Relaxed point defects in As2SbIn3 (Cmc21)

Each is one defect in a periodic cell, named by the atoms that it adds and removes. Nearby atoms may have rearranged, and its site needn't be the most stable one. Unless it was free, the lattice is the bulk crystal's, which may come from another functional.

One In vacancy (As16In23Sb8, charge +1), loosely relaxed in r2SCAN+rVV10:
47
Lattice="0 -7.6017 7.2269 0 -7.6017 -7.2269 13.171 0 0" pbc="T T T"
In 4.273 -8.821 -4.597
In 8.935 -8.822 -4.564
In 2.178 -5.122 -4.459
In 0.031 -8.911 -4.358
In 6.595 -5.189 -4.438
In 10.919 -5.049 -4.442
As 2.236 -10.216 -3.65
As 10.977 -10.169 -3.578
Sb 6.597 -10.103 -3.632
As 4.373 -6.366 -3.625
As 8.809 -6.377 -3.568
Sb 13.166 -6.367 -2.992
In 4.19 -13.976 -0.999
In 2.251 -10.137 -0.987
In 4.238 -6.373 -0.965
In 2.23 -2.652 -1.009
In 8.953 -13.982 -0.948
In 10.964 -10.115 -0.914
In 8.961 -6.323 -0.892
In 10.905 -2.725 -0.93
In 13.167 -13.792 -0.815
In 6.609 -10.033 -0.821
In 6.583 -2.372 -0.769
Sb 0.053 -8.456 -0.237
As 1.987 -5.207 -0.234
As 11.258 -5.244 -0.1
Sb 6.577 -12.748 -0.022
As 4.385 -8.854 -0.022
As 8.828 -8.833 0.006
Sb 6.583 -5.085 0.021
As 4.298 -1.258 -0.028
As 8.877 -1.265 0.003
Sb 13.163 -1.277 0.05
As 2.173 -12.601 0.085
As 11 -12.6 0.108
In 2.232 -5.047 2.441
In 10.848 -4.989 2.5
In 4.274 -8.831 2.624
In 8.88 -8.823 2.645
In 13.151 -8.886 2.686
In 6.582 -5.22 2.83
As 2.176 -10.163 3.544
Sb 6.582 -10.101 3.639
As 10.979 -10.142 3.622
As 8.848 -6.354 3.623
As 4.294 -6.346 3.566
Sb 13.14 -6.232 3.628

One In vacancy (As16In23Sb8, charge +3), relaxed in r2SCAN+rVV10:
47
Lattice="0 -7.6017 7.2269 0 -7.6017 -7.2269 13.171 0 0" pbc="T T T"
In 4.247 -8.822 -4.613
In 8.811 -8.846 -4.643
In 13.161 -9.495 -4.516
Sb 1.97 -5.206 -4.441
In 6.507 -5.164 -4.434
As 4.247 -6.341 -3.652
As 10.851 -10.164 -3.585
Sb 6.53 -10.114 -3.61
As 8.707 -6.432 -3.581
As 2.261 -10.2 -3.527
In 8.836 -14.024 -0.983
In 4.255 -6.409 -0.977
In 2.259 -2.602 -0.98
In 4.299 -14.05 -0.921
In 2.326 -10.178 -0.872
In 10.792 -10.215 -0.941
In 8.827 -6.421 -0.929
In 10.831 -2.572 -0.937
In 6.576 -10.024 -0.807
In 6.551 -2.448 -0.786
In 0.032 -13.763 -0.724
In 13.136 -6.206 -0.258
Sb 6.566 -12.704 -0.003
As 10.905 -12.678 -0.01
Sb 13.13 -8.96 -0.032
As 8.782 -8.857 0.02
As 4.372 -8.835 -0.006
Sb 6.535 -5.12 0.016
As 2.248 -5.027 0.028
As 10.854 -5.02 0.015
As 4.317 -1.291 -0.016
As 8.765 -1.254 -0.033
Sb 13.149 -1.277 0.006
As 2.261 -12.642 0.119
In 10.396 -12.42 2.531
In 4.316 -8.872 2.625
In 8.865 -8.796 2.661
In 2.296 -5.063 2.702
In 10.804 -5.048 2.698
In 0.013 -9.044 2.798
In 6.485 -5.219 2.83
As 2.239 -10.275 3.571
As 10.948 -10.156 3.644
Sb 6.592 -10.115 3.64
As 8.738 -6.361 3.613
As 4.293 -6.445 3.659
Sb 13.142 -6.349 3.672

One In vacancy (As16In23Sb8, charge -1), loosely relaxed in r2SCAN+rVV10:
47
Lattice="0 -7.6017 7.2269 0 -7.6017 -7.2269 13.171 0 0" pbc="T T T"
In 4.246 -8.814 -4.558
In 8.915 -8.821 -4.555
In 2.14 -5.126 -4.503
In 10.995 -5.12 -4.511
In 13.156 -8.848 -4.401
In 6.572 -5.214 -4.406
As 2.188 -10.169 -3.628
As 10.973 -10.186 -3.627
Sb 6.58 -10.115 -3.624
As 8.815 -6.353 -3.602
As 4.334 -6.347 -3.598
Sb 13.156 -6.325 -3.079
In 4.234 -13.961 -0.966
In 8.958 -13.969 -0.966
In 2.244 -10.101 -0.965
In 10.944 -10.1 -0.962
In 2.269 -2.709 -0.952
In 10.923 -2.715 -0.959
In 4.191 -6.3 -0.914
In 8.99 -6.307 -0.919
In 0.012 -13.789 -0.846
In 6.591 -10 -0.808
In 6.596 -2.361 -0.753
Sb 0.008 -8.525 -0.156
As 1.917 -5.233 -0.114
As 11.266 -5.246 -0.121
Sb 6.593 -12.728 -0.002
As 2.175 -12.594 0.046
As 11.008 -12.6 0.039
As 4.364 -8.822 -0.005
As 8.811 -8.827 -0.007
Sb 6.597 -5.093 0.003
Sb 0.004 -1.287 0.004
As 4.301 -1.252 -0.003
As 8.886 -1.255 -0.002
In 2.298 -5.002 2.495
In 10.873 -5.019 2.49
In 8.899 -8.851 2.646
In 0.002 -8.93 2.697
In 4.259 -8.849 2.65
In 6.582 -5.241 2.824
As 2.183 -10.19 3.592
As 10.993 -10.181 3.586
Sb 6.586 -10.106 3.645
As 4.313 -6.359 3.604
As 8.854 -6.365 3.604
Sb 0.004 -6.253 3.611

One In vacancy (As16In23Sb8, charge -3), relaxed in r2SCAN+rVV10:
47
Lattice="0 -7.6017 7.2269 0 -7.6017 -7.2269 13.171 0 0" pbc="T T T"
In 4.24 -8.8 -4.546
In 8.927 -8.803 -4.546
In 2.145 -5.074 -4.533
In 11.018 -5.075 -4.535
In 13.167 -8.822 -4.397
In 6.582 -5.209 -4.392
As 2.183 -10.165 -3.605
As 10.983 -10.168 -3.607
Sb 6.582 -10.099 -3.612
As 4.321 -6.333 -3.595
As 8.84 -6.338 -3.597
Sb 13.167 -6.286 -3.174
In 4.256 -13.993 -0.97
In 8.921 -13.998 -0.972
In 2.144 -10.153 -0.91
In 11.033 -10.15 -0.913
In 4.161 -6.317 -0.905
In 9.01 -6.314 -0.908
In 2.3 -2.732 -0.92
In 10.881 -2.737 -0.927
In 0.002 -13.829 -0.845
In 6.589 -9.977 -0.781
In 6.592 -2.417 -0.751
Sb 0.006 -8.508 -0.117
As 1.927 -5.198 -0.117
As 11.249 -5.205 -0.122
Sb 6.589 -12.704 0.001
As 2.211 -12.643 0.016
As 10.963 -12.641 0.01
As 4.322 -8.839 -0.024
As 8.853 -8.837 -0.029
Sb 6.586 -5.143 -0.007
Sb 0.002 -1.31 -0.009
As 4.333 -1.254 0.005
As 8.85 -1.255 0.007
In 2.285 -4.968 2.487
In 10.888 -4.973 2.483
In 4.252 -8.82 2.638
In 8.918 -8.82 2.632
In 0.004 -9.01 2.665
In 6.585 -5.215 2.822
As 2.209 -10.177 3.621
As 10.962 -10.171 3.613
Sb 6.587 -10.09 3.633
Sb -0.001 -6.3 3.57
As 4.313 -6.342 3.593
As 8.855 -6.345 3.592

One In vacancy (As16In23Sb8, charge +2, atomic moments summing to 0.5 μB), relaxed in r2SCAN+rVV10:
47
Lattice="0 -7.6017 7.2269 0 -7.6017 -7.2269 13.171 0 0" pbc="T T T"
In 4.22 -8.812 -4.603
In 8.765 -8.821 -4.583
In 13.066 -9.271 -4.474
Sb 1.969 -5.192 -4.466
In 10.967 -5.191 -4.465
In 6.573 -5.143 -4.439
As 4.279 -6.318 -3.68
As 10.813 -10.163 -3.564
As 2.178 -10.137 -3.561
Sb 6.491 -10.14 -3.604
As 8.76 -6.392 -3.593
In 8.872 -14.022 -0.951
In 8.804 -6.451 -0.958
In 4.259 -6.404 -1.008
In 2.253 -2.592 -0.986
In 10.841 -2.551 -0.958
In 4.271 -14.036 -0.922
In 10.78 -10.253 -0.913
In 2.311 -10.175 -0.905
In 13.132 -13.74 -0.793
In 6.572 -10.033 -0.796
In 6.563 -2.446 -0.777
In 13.086 -6.203 -0.348
Sb 6.567 -12.719 -0.01
Sb 13.114 -8.955 -0.038
As 8.779 -8.87 0.043
As 4.358 -8.833 -0.015
Sb 6.532 -5.128 0.029
As 2.218 -5.037 -0.028
As 10.818 -5.009 0.002
As 4.318 -1.287 -0.017
As 8.771 -1.257 0.004
Sb 13.148 -1.242 0.002
As 10.906 -12.681 0.081
As 2.214 -12.642 0.079
In 4.279 -8.842 2.622
In 2.262 -5.002 2.645
In 8.903 -8.868 2.687
In 10.81 -5.029 2.674
In 13.121 -9.035 2.807
In 6.515 -5.261 2.854
As 2.202 -10.252 3.557
As 10.953 -10.269 3.63
Sb 6.564 -10.091 3.646
As 4.257 -6.403 3.646
As 8.783 -6.4 3.629
Sb 13.145 -6.327 3.62

One In vacancy (As16In23Sb8, charge -2, atomic moments summing to 0.5 μB), loosely relaxed in r2SCAN+rVV10:
47
Lattice="0 -7.6017 7.2269 0 -7.6017 -7.2269 13.171 0 0" pbc="T T T"
In 4.248 -8.807 -4.554
In 8.916 -8.814 -4.553
In 2.144 -5.106 -4.51
In 10.995 -5.1 -4.518
In 13.161 -8.851 -4.401
In 6.577 -5.207 -4.403
As 2.193 -10.17 -3.626
As 10.971 -10.181 -3.625
Sb 6.581 -10.112 -3.621
As 8.819 -6.352 -3.603
As 4.334 -6.343 -3.603
Sb 13.146 -6.329 -3.132
In 4.237 -13.972 -0.967
In 8.951 -13.98 -0.967
In 2.232 -10.121 -0.955
In 10.957 -10.123 -0.951
In 4.194 -6.307 -0.916
In 8.987 -6.31 -0.918
In 2.273 -2.71 -0.942
In 10.915 -2.72 -0.948
In 0.011 -13.803 -0.845
In 6.592 -9.998 -0.799
In 6.592 -2.376 -0.748
Sb 0.008 -8.561 -0.136
As 1.946 -5.207 -0.104
As 11.25 -5.226 -0.127
Sb 6.592 -12.724 -0.003
As 2.187 -12.605 0.036
As 10.996 -12.612 0.03
As 4.359 -8.823 -0.01
As 8.82 -8.825 -0.012
Sb 6.591 -5.101 0.003
Sb 0.003 -1.283 0.001
As 8.876 -1.255 -0.001
As 4.308 -1.249 -0.002
In 2.293 -4.989 2.504
In 10.876 -4.999 2.489
In 4.26 -8.837 2.648
In 8.902 -8.838 2.645
In 0 -8.95 2.708
In 6.583 -5.232 2.827
As 2.195 -10.185 3.598
As 10.974 -10.179 3.593
Sb 6.584 -10.101 3.642
As 4.314 -6.355 3.6
As 8.854 -6.359 3.6
Sb 13.169 -6.266 3.599

One Sb vacancy (As16In24Sb7, charge +1), loosely relaxed in r2SCAN+rVV10:
47
Lattice="0 -7.6017 7.2269 0 -7.6017 -7.2269 13.171 0 0" pbc="T T T"
In 4.212 -8.889 -4.601
In 8.824 -8.884 -4.553
In 11.121 -5.36 -4.503
In 6.611 -5.181 -4.428
In 12.91 -8.249 -4.245
As 1.969 -9.928 -3.688
Sb 6.523 -10.185 -3.611
As 10.982 -10.086 -3.631
As 4.369 -6.422 -3.624
As 8.836 -6.407 -3.621
In 2.331 -10.179 -1.08
In 4.304 -14.011 -1.002
In 10.811 -10.243 -1.004
In 8.872 -6.462 -0.979
In 4.309 -6.419 -0.961
In 10.905 -2.548 -0.969
In 8.932 -14.031 -0.937
In 13.135 -13.889 -0.865
In 2.276 -2.532 -0.948
In 6.593 -10.036 -0.792
In 6.595 -2.44 -0.809
In 13.147 -6.222 -0.344
As 2.209 -12.65 -0.094
Sb 13.159 -8.979 -0.069
As 2.263 -5.009 -0.05
Sb 6.606 -12.732 -0.015
As 4.349 -8.87 -0.018
As 8.82 -8.887 0.033
Sb 6.602 -5.129 0.013
As 10.87 -5.017 -0.019
As 4.373 -1.253 -0.027
As 8.81 -1.276 0.005
As 10.986 -12.678 0.051
Sb 13.161 -1.281 0.134
In 2.621 -12.452 2.477
In 4.239 -8.776 2.633
In 2.225 -4.844 2.632
In 8.965 -8.941 2.681
In 10.866 -4.965 2.659
In 13.116 -9.028 2.757
In 6.61 -5.289 2.836
As 11.028 -10.388 3.615
As 2.176 -10.154 3.62
Sb 6.555 -10.085 3.608
As 8.882 -6.434 3.626
As 4.271 -6.3 3.569
Sb 13.166 -6.322 3.55

One Sb vacancy (As16In24Sb7, charge +3), relaxed in r2SCAN+rVV10:
47
Lattice="0 -7.6017 7.2269 0 -7.6017 -7.2269 13.171 0 0" pbc="T T T"
In 4.34 -8.83 -4.668
In 8.832 -8.827 -4.664
In 13.17 -9.506 -4.526
In 6.582 -5.22 -4.396
As 2.309 -10.154 -3.608
Sb 6.585 -10.118 -3.594
As 10.859 -10.149 -3.599
As 4.356 -6.429 -3.581
As 8.807 -6.427 -3.576
In 4.325 -14.009 -0.993
In 8.847 -14.011 -0.989
In 2.367 -10.181 -0.97
In 10.807 -10.182 -0.96
In 10.863 -2.566 -0.953
In 4.316 -6.418 -0.929
In 8.855 -6.416 -0.923
In 2.307 -2.562 -0.946
In 6.588 -10.027 -0.786
In 6.589 -2.429 -0.833
In 0.005 -13.772 -0.746
In 0.001 -6.191 -0.267
Sb 0.002 -8.951 -0.094
As 4.377 -1.245 -0.055
As 8.796 -1.245 -0.052
Sb 6.586 -12.708 0.021
As 2.266 -12.639 -0.036
As 10.91 -12.646 -0.036
As 4.377 -8.85 0.014
As 8.794 -8.848 0.019
Sb 6.583 -5.086 0.011
As 2.286 -5.012 0.001
As 10.885 -5.011 0.004
Sb 13.168 -1.271 0.005
In 2.742 -12.374 2.506
In 10.421 -12.378 2.503
In 13.158 -8.96 2.73
In 4.283 -8.812 2.656
In 8.856 -8.811 2.66
In 2.342 -5.03 2.677
In 10.822 -5.024 2.681
In 6.584 -5.192 2.809
As 2.172 -10.127 3.636
Sb 6.568 -10.132 3.604
As 10.968 -10.126 3.625
As 4.375 -6.377 3.605
As 8.788 -6.376 3.608
Sb 13.166 -6.29 3.646

One Sb vacancy (As16In24Sb7, charge -1), relaxed in r2SCAN+rVV10:
47
Lattice="0 -7.6017 7.2269 0 -7.6017 -7.2269 13.171 0 0" pbc="T T T"
In 8.757 -8.867 -4.563
In 4.148 -8.863 -4.486
In 11.176 -5.611 -4.536
In 12.77 -8.447 -4.392
In 6.535 -5.177 -4.429
In 1.981 -5.162 -4.032
As 10.866 -10.191 -3.667
Sb 6.479 -10.194 -3.585
As 1.909 -9.947 -3.581
As 4.326 -6.385 -3.571
As 8.762 -6.392 -3.634
In 0.338 -6.053 -1.437
In 10.915 -2.614 -1.056
In 8.979 -14.016 -1.005
In 10.894 -10.209 -0.999
In 8.96 -6.4 -0.986
In 2.206 -10.224 -0.909
In 4.369 -6.384 -0.915
In 2.327 -2.506 -0.935
In 4.196 -13.92 -0.845
In 0.028 -13.786 -0.827
In 6.584 -10.008 -0.76
In 6.58 -2.4 -0.769
Sb 13.146 -8.697 -0.155
As 11.156 -5.108 -0.232
Sb 6.626 -12.725 -0.022
As 10.979 -12.647 0.039
As 4.322 -8.863 0.012
As 8.839 -8.861 -0.005
As 2.327 -4.969 0.01
As 8.848 -1.272 -0.026
Sb 13.156 -1.259 0.026
Sb 6.672 -5.106 0.062
As 4.371 -1.193 0.068
As 2.14 -12.629 0.301
In 10.971 -5.025 2.461
In 2.254 -4.839 2.649
In 9.006 -8.998 2.653
In 13.137 -8.966 2.722
In 4.237 -8.784 2.665
In 6.616 -5.324 2.895
As 11.086 -10.468 3.508
As 8.957 -6.454 3.542
As 2.178 -10.131 3.628
Sb 6.571 -10.077 3.631
Sb 0.032 -6.287 3.591
As 4.266 -6.305 3.685

One Sb vacancy (As16In24Sb7, charge -3), relaxed in r2SCAN+rVV10:
47
Lattice="0 -7.6017 7.2269 0 -7.6017 -7.2269 13.171 0 0" pbc="T T T"
In 4.261 -8.857 -4.5
In 8.894 -8.86 -4.487
In 13.167 -8.113 -4.504
In 6.582 -5.191 -4.382
In 1.865 -5.577 -4.294
In 11.287 -5.585 -4.293
As 2.019 -9.972 -3.656
As 11.143 -9.968 -3.65
Sb 6.578 -10.211 -3.579
As 4.368 -6.375 -3.59
As 8.79 -6.377 -3.58
In 13.166 -5.945 -1.527
In 2.202 -10.201 -0.991
In 10.963 -10.191 -0.983
In 2.296 -2.611 -1.016
In 10.869 -2.611 -0.997
In 4.18 -13.954 -0.921
In 8.993 -13.958 -0.908
In 0.001 -13.785 -0.893
In 4.275 -6.389 -0.937
In 8.894 -6.376 -0.928
In 6.587 -10.02 -0.751
In 6.58 -2.387 -0.751
Sb 0.001 -8.648 -0.123
Sb 0.001 -1.27 -0.052
Sb 6.585 -12.737 0.009
As 4.319 -8.876 0
As 8.845 -8.864 0.013
As 2.172 -5.055 -0.038
As 11.001 -5.058 -0.027
As 4.327 -1.23 0.026
As 8.831 -1.234 0.038
As 2.155 -12.618 0.135
As 11.017 -12.614 0.14
Sb 6.581 -5.109 0.075
In 2.26 -4.868 2.603
In 10.899 -4.863 2.615
In 13.165 -9.02 2.735
In 4.164 -8.921 2.659
In 9.009 -8.928 2.669
In 6.587 -5.35 2.905
As 2.133 -10.402 3.539
Sb 13.167 -6.285 3.534
As 11.044 -10.414 3.556
Sb 6.588 -10.068 3.638
As 4.236 -6.392 3.623
As 8.935 -6.403 3.633

One Sb vacancy (As16In24Sb7, charge -2, atomic moments summing to 0.5 μB), relaxed in r2SCAN+rVV10:
47
Lattice="0 -7.6017 7.2269 0 -7.6017 -7.2269 13.171 0 0" pbc="T T T"
In 4.343 -8.865 -4.533
In 8.961 -8.845 -4.484
In 1.972 -5.566 -4.499
In 0.265 -8.203 -4.411
In 6.61 -5.18 -4.405
In 11.27 -5.38 -4.169
As 2.159 -10.075 -3.668
Sb 6.643 -10.203 -3.584
As 11.229 -9.914 -3.629
As 4.388 -6.383 -3.623
As 8.816 -6.368 -3.573
In 12.955 -6.078 -1.426
In 4.199 -13.999 -0.972
In 2.249 -10.199 -1.003
In 10.952 -10.213 -0.971
In 4.228 -6.395 -0.971
In 2.256 -2.619 -1.022
In 8.981 -13.942 -0.88
In 13.144 -13.783 -0.872
In 8.825 -6.383 -0.923
In 10.846 -2.558 -0.945
In 6.594 -10.016 -0.757
In 6.578 -2.396 -0.766
Sb 0.008 -8.723 -0.102
As 2.07 -5.097 -0.145
Sb 6.563 -12.732 -0.004
As 2.178 -12.635 0.042
As 4.33 -8.868 -0.005
As 8.85 -8.861 0.021
As 10.898 -5.016 0.002
As 4.316 -1.261 -0.003
Sb 13.168 -1.247 0.013
Sb 6.518 -5.106 0.065
As 8.801 -1.212 0.057
As 11.013 -12.618 0.207
In 2.226 -4.955 2.526
In 10.915 -4.828 2.642
In 4.155 -8.962 2.651
In 8.973 -8.845 2.676
In 13.159 -9.014 2.754
In 6.57 -5.336 2.895
As 2.099 -10.443 3.535
As 10.995 -10.291 3.62
Sb 6.587 -10.066 3.629
As 4.226 -6.426 3.576
Sb 13.146 -6.293 3.559
As 8.923 -6.341 3.657

One Sb vacancy (As16In24Sb7, charge -4, atomic moments summing to 0.6 μB), relaxed in r2SCAN+rVV10:
47
Lattice="0 -7.6017 7.2269 0 -7.6017 -7.2269 13.171 0 0" pbc="T T T"
In 4.234 -8.804 -4.492
In 8.909 -8.814 -4.486
In 13.158 -8.196 -4.302
In 1.656 -5.473 -4.317
In 11.489 -5.481 -4.336
In 6.582 -5.273 -4.338
As 11.09 -10.039 -3.653
Sb 6.571 -10.139 -3.584
As 2.062 -10.045 -3.65
As 4.246 -6.308 -3.634
As 8.911 -6.318 -3.633
In 0.01 -6.084 -1.565
In 2.211 -10.234 -0.991
In 10.953 -10.222 -0.992
In 4.246 -6.382 -0.978
In 8.929 -6.375 -0.978
In 2.271 -2.598 -0.987
In 10.9 -2.607 -0.98
In 4.201 -13.957 -0.926
In 8.966 -13.965 -0.924
In -0.001 -13.803 -0.892
In 6.582 -2.392 -0.77
In 6.584 -10.011 -0.748
Sb -0.001 -8.715 -0.073
Sb 6.585 -12.728 0.033
As 4.313 -8.865 -0.004
As 8.851 -8.856 0.001
As 2.149 -5.068 -0.044
Sb 6.588 -5.126 0.027
As 11.036 -5.082 -0.047
As 4.335 -1.235 0.033
As 8.831 -1.243 0.037
As 2.166 -12.641 0.115
As 10.997 -12.636 0.104
Sb 0 -1.258 0.054
In 2.291 -4.912 2.596
In 10.876 -4.911 2.596
In 4.194 -8.897 2.664
In 8.981 -8.895 2.665
In 0.001 -9.021 2.78
In 6.579 -5.272 2.86
Sb 13.168 -6.285 3.537
As 2.168 -10.346 3.574
As 11.012 -10.348 3.577
Sb 6.589 -10.109 3.62
As 4.288 -6.386 3.619
As 8.875 -6.389 3.619

One As vacancy (As15In24Sb8, charge +1), relaxed in r2SCAN+rVV10:
47
Lattice="0 -7.6017 7.2269 0 -7.6017 -7.2269 13.171 0 0" pbc="T T T"
In 4.257 -8.894 -4.583
In 8.885 -8.782 -4.593
In 10.847 -4.967 -4.635
In 0.017 -9.089 -4.428
In 6.612 -5.166 -4.426
In 2.297 -5.046 -3.984
As 2.223 -10.258 -3.594
Sb 6.601 -10.086 -3.6
As 10.921 -10.139 -3.612
As 4.439 -6.444 -3.611
Sb 13.076 -6.384 -3.629
As 8.83 -6.333 -3.622
In 8.92 -14.011 -0.989
In 4.111 -13.788 -0.997
In 4.28 -6.536 -0.951
In 10.921 -2.525 -0.956
In 2.264 -10.761 -0.929
In 10.87 -10.145 -0.945
In 8.888 -6.277 -0.95
In 2.286 -2.531 -0.948
In 0.281 -13.567 -0.835
In 6.596 -9.971 -0.771
In 0.011 -6.274 -0.804
In 6.503 -2.332 -0.79
As 2.244 -5.051 -0.123
Sb 6.574 -12.682 -0.015
As 11.021 -12.63 -0.049
Sb 0.119 -9.025 -0.027
As 4.226 -9.044 -0.041
As 8.823 -8.759 -0.014
Sb 6.512 -5.076 0.01
As 11.012 -5.006 0.016
As 8.799 -1.253 -0.012
Sb 0.045 -1.13 0.003
As 4.28 -1.091 -0.005
In 2.314 -5.033 2.512
In 4.32 -8.843 2.598
In 8.9 -8.79 2.636
In 10.881 -4.983 2.672
In 13.143 -9.006 2.782
In 6.585 -5.174 2.837
As 10.94 -10.15 3.615
As 2.23 -10.096 3.617
Sb 6.603 -10.089 3.626
As 4.335 -6.373 3.571
Sb 0.039 -6.3 3.579
As 8.825 -6.348 3.598

One As vacancy (As15In24Sb8, charge -1), relaxed in r2SCAN+rVV10:
47
Lattice="0 -7.6017 7.2269 0 -7.6017 -7.2269 13.171 0 0" pbc="T T T"
In 4.244 -8.788 -4.678
In 8.882 -8.813 -4.546
In 10.784 -5.013 -4.546
In 13.15 -9.058 -4.384
In 6.487 -5.201 -4.433
As 4.151 -6.302 -3.802
As 2.244 -10.201 -3.644
Sb 6.547 -10.088 -3.629
As 8.723 -6.353 -3.577
As 10.918 -10.177 -3.547
Sb 13.014 -6.394 -3.499
In 4.081 -13.498 -1.061
In 4.195 -6.43 -1.121
In 8.945 -14.025 -0.963
In 2.693 -10.766 -1.038
In 2.304 -2.579 -1.042
In 10.989 -10.162 -0.871
In 8.884 -6.274 -0.906
In 10.926 -2.575 -0.927
In 6.701 -9.979 -0.781
In 6.47 -2.251 -0.812
In 0.025 -6.378 -0.716
In 0.356 -13.577 -0.252
As 4.394 -8.891 -0.079
As 2.212 -5.048 -0.059
Sb 6.467 -5.034 -0.071
As 4.231 -0.954 -0.121
Sb 6.639 -12.697 -0.024
As 10.99 -12.656 0.036
Sb 0.306 -9.148 0.023
As 8.914 -8.761 0.012
As 8.81 -1.275 0.017
Sb 0.049 -1.228 0.03
As 11.028 -5.052 0.103
In 1.918 -12.728 2.281
In 4.26 -8.864 2.58
In 2.289 -5.035 2.578
In 8.907 -8.809 2.671
In 6.546 -5.191 2.762
In 10.951 -5.049 2.783
In 0.063 -8.947 2.862
As 2.23 -10.311 3.508
As 4.337 -6.402 3.541
Sb 6.581 -10.099 3.602
As 10.972 -10.149 3.641
As 8.797 -6.352 3.612
Sb 0.103 -6.277 3.919

One As vacancy (As15In24Sb8, charge -3), relaxed in r2SCAN+rVV10:
47
Lattice="0 -7.6017 7.2269 0 -7.6017 -7.2269 13.171 0 0" pbc="T T T"
In 4.258 -8.801 -4.606
In 10.897 -5.046 -4.555
In 8.873 -8.848 -4.535
In 0.006 -8.959 -4.438
In 6.561 -5.253 -4.357
As 2.213 -10.209 -3.671
As 10.96 -10.164 -3.585
Sb 6.55 -10.128 -3.568
As 4.281 -6.361 -3.607
As 8.829 -6.376 -3.561
Sb 0.101 -6.265 -3.629
In 2.349 -11.02 -1.062
In 8.899 -14.011 -0.952
In 4.25 -6.545 -0.973
In 2.273 -2.528 -1
In 10.892 -10.144 -0.887
In 8.891 -6.262 -0.893
In 10.982 -2.494 -0.942
In 4.027 -13.486 -0.809
In 0.047 -6.333 -0.819
In 6.461 -2.292 -0.792
In 6.563 -9.979 -0.71
In 0.321 -13.241 -0.566
Sb 0.212 -9.087 -0.051
As 2.243 -5.045 -0.066
As 4.254 -0.991 -0.056
Sb 6.636 -12.702 0.044
As 10.906 -12.629 0.013
As 4.166 -9.057 -0.037
As 8.815 -8.752 0.021
Sb 6.485 -5.062 0.019
As 11.056 -5.005 0.014
As 8.803 -1.28 0.015
Sb 0.068 -1.017 -0.036
In 2.355 -12.706 2.044
In 4.193 -8.847 2.632
In 2.296 -5.056 2.572
In 8.889 -8.823 2.685
In 10.974 -5.041 2.689
In 0.065 -9.016 2.776
In 6.528 -5.241 2.847
As 2.217 -10.347 3.563
As 10.967 -10.164 3.619
Sb 6.556 -10.112 3.617
As 8.83 -6.35 3.612
Sb 0.055 -6.357 3.738
As 4.314 -6.408 3.676

One As vacancy (As15In24Sb8, charge -2, atomic moments summing to 0.5 μB), relaxed in r2SCAN+rVV10:
47
Lattice="0 -7.6017 7.2269 0 -7.6017 -7.2269 13.171 0 0" pbc="T T T"
In 4.241 -8.794 -4.637
In 8.874 -8.831 -4.544
In 10.834 -5.029 -4.549
In 13.16 -9.012 -4.407
In 6.524 -5.228 -4.397
As 4.213 -6.326 -3.709
As 2.227 -10.209 -3.646
As 10.933 -10.168 -3.564
Sb 6.544 -10.106 -3.602
As 8.773 -6.366 -3.569
Sb 13.132 -6.335 -3.557
In 4.225 -6.483 -1.051
In 8.925 -14.014 -0.951
In 4.083 -13.516 -0.992
In 2.532 -10.914 -1.028
In 2.279 -2.544 -1.009
In 10.934 -10.158 -0.877
In 8.893 -6.272 -0.9
In 10.955 -2.541 -0.929
In 0.043 -6.358 -0.762
In 6.464 -2.274 -0.804
In 6.63 -9.977 -0.749
In 0.373 -13.387 -0.409
As 4.273 -8.979 -0.065
As 2.23 -5.043 -0.063
As 4.241 -0.975 -0.085
Sb 6.636 -12.697 0.007
As 10.953 -12.644 0.029
Sb 0.259 -9.13 -0.018
As 8.861 -8.76 0.019
Sb 6.483 -5.049 -0.03
As 8.804 -1.278 0.013
Sb 0.051 -1.108 0.004
As 11.046 -5.037 0.063
In 2.102 -12.699 2.184
In 4.225 -8.865 2.598
In 2.291 -5.04 2.571
In 8.898 -8.817 2.682
In 10.965 -5.042 2.74
In 0.055 -8.977 2.814
In 6.553 -5.212 2.8
As 2.216 -10.307 3.55
As 10.968 -10.158 3.636
Sb 6.567 -10.107 3.608
As 4.336 -6.405 3.576
As 8.82 -6.352 3.616
Sb 0.082 -6.316 3.824

One As vacancy (As15In24Sb8, charge -4, atomic moments summing to 0.5 μB), relaxed in r2SCAN+rVV10:
47
Lattice="0 -7.6017 7.2269 0 -7.6017 -7.2269 13.171 0 0" pbc="T T T"
In 8.878 -8.852 -4.553
In 4.259 -8.807 -4.602
In 10.932 -5.049 -4.603
In 0.016 -8.946 -4.462
In 6.558 -5.252 -4.403
As 2.212 -10.184 -3.64
As 10.967 -10.157 -3.587
Sb 6.56 -10.128 -3.56
As 8.843 -6.369 -3.602
As 4.282 -6.348 -3.621
Sb 0.14 -6.241 -3.649
In 2.352 -10.865 -0.967
In 4.278 -6.483 -0.985
In 2.284 -2.53 -0.958
In 8.863 -13.951 -0.91
In 10.897 -10.201 -0.885
In 8.889 -6.349 -0.933
In 10.95 -2.549 -0.95
In 3.754 -13.576 -0.778
In 0.024 -6.303 -0.837
In 6.506 -2.342 -0.787
In 6.541 -10.035 -0.697
In 0.508 -13.313 -0.54
As 2.234 -5.044 -0.06
Sb 0.019 -1.081 -0.057
Sb 6.477 -12.771 -0.004
As 11 -12.694 -0.034
Sb 0.154 -9.028 -0.034
As 4.213 -8.96 -0.023
As 8.807 -8.826 0.02
Sb 6.548 -5.083 0.019
As 10.998 -5.042 0.014
As 8.811 -1.261 -0.001
As 4.312 -1.064 -0.039
In 2.398 -12.606 2.005
In 4.196 -8.792 2.644
In 2.298 -5.03 2.58
In 8.89 -8.83 2.692
In 10.958 -5.043 2.692
In 0.069 -8.981 2.799
In 6.538 -5.242 2.845
As 2.229 -10.297 3.595
As 10.973 -10.173 3.609
Sb 6.551 -10.117 3.614
As 8.828 -6.357 3.629
As 4.315 -6.366 3.691
Sb 0.053 -6.32 3.747
